Relaxed structures: YAs on InP(001)

The contact is strained to fit the semiconductor's face, in one or more orientations, and the learned potential PET-MAD chose the terminations. DFT then relaxed each cell, with the semiconductor's middle held.

A periodic cell with two interfaces (As12In32P36Y20), relaxed in r2SCAN:
100
Lattice="8.349 0 0 0 8.349 0 -2.1105 -1.9982 37.0211" pbc="T T T"
P 0 2.087 0
P 4.175 2.087 0
P 0 6.262 0
P 4.175 6.262 0
In 2.087 2.087 1.476
In 6.262 2.087 1.476
In 2.087 6.262 1.476
In 6.262 6.262 1.476
P 2.087 0 2.952
P 6.262 0 2.952
P 2.087 4.175 2.952
P 6.262 4.175 2.952
In 0 0 4.428
In 4.175 0 4.428
In 0 4.175 4.428
In 4.175 4.175 4.428
P 0 2.086 5.918
P 4.174 2.086 5.918
P -0.003 6.261 5.902
P 4.172 6.261 5.902
In 2.087 2.083 7.406
In 6.261 2.083 7.406
In 2.084 6.26 7.38
In 6.258 6.259 7.379
P 2.083 0.006 8.897
P 6.257 0.005 8.896
P 2.083 4.161 8.892
P 6.258 4.161 8.893
In -0.004 4.819 10.24
In 4.17 4.819 10.24
In -0.006 7.686 10.241
In 4.169 7.686 10.241
P -0.019 0.034 12.733
P 4.156 0.034 12.733
P -0.018 4.109 12.73
P 4.156 4.109 12.73
Y 2.069 2.071 12.853
Y 6.244 2.072 12.854
Y 2.068 6.246 12.88
Y 6.242 6.247 12.879
As 2.071 2.071 15.607
As 6.246 2.071 15.607
As 2.071 6.245 15.617
As 6.245 6.245 15.617
Y -0.015 -0.012 15.653
Y 4.157 -0.012 15.653
Y -0.018 4.153 15.653
Y 4.159 4.153 15.653
As -0.016 -0.023 18.51
As 4.161 -0.023 18.51
Y 2.072 2.069 18.506
Y 6.247 2.066 18.508
As -0.014 4.155 18.509
As 4.158 4.155 18.509
Y 2.072 6.241 18.519
Y 6.247 6.244 18.517
Y -0.012 -0.013 21.369
Y 4.158 -0.014 21.369
As 2.073 2.071 21.405
As 6.248 2.068 21.404
Y -0.016 4.156 21.369
Y 4.162 4.156 21.369
As 2.073 6.242 21.408
As 6.248 6.245 21.409
Y 2.072 2.076 24.148
Y 6.246 2.039 24.152
Y 2.072 6.214 24.155
Y 6.247 6.25 24.152
P 0.051 -0.032 24.293
P 4.092 -0.032 24.292
P -0.083 4.142 24.291
P 4.226 4.142 24.293
In -0.66 0.088 26.78
In 4.795 0.088 26.779
In 0.621 4.263 26.779
In 3.515 4.262 26.78
P -0.011 2.176 28.133
P 4.143 2.175 28.133
P -0.032 6.35 28.134
P 4.164 6.351 28.134
In 2.066 2.13 29.64
In 6.24 2.226 29.618
In 6.24 6.305 29.64
In 2.066 6.4 29.619
P 2.064 0.085 31.143
P 6.239 0.095 31.086
P 2.064 4.269 31.086
P 6.239 4.259 31.143
In -0.023 0.089 32.593
In 4.151 0.089 32.593
In -0.023 4.264 32.593
In 4.151 4.264 32.593
P -0.023 2.176 34.069
P 4.151 2.176 34.069
P -0.023 6.351 34.069
P 4.151 6.351 34.069
In 2.064 2.176 35.545
In 6.238 2.176 35.545
In 2.064 6.351 35.545
In 6.238 6.351 35.545
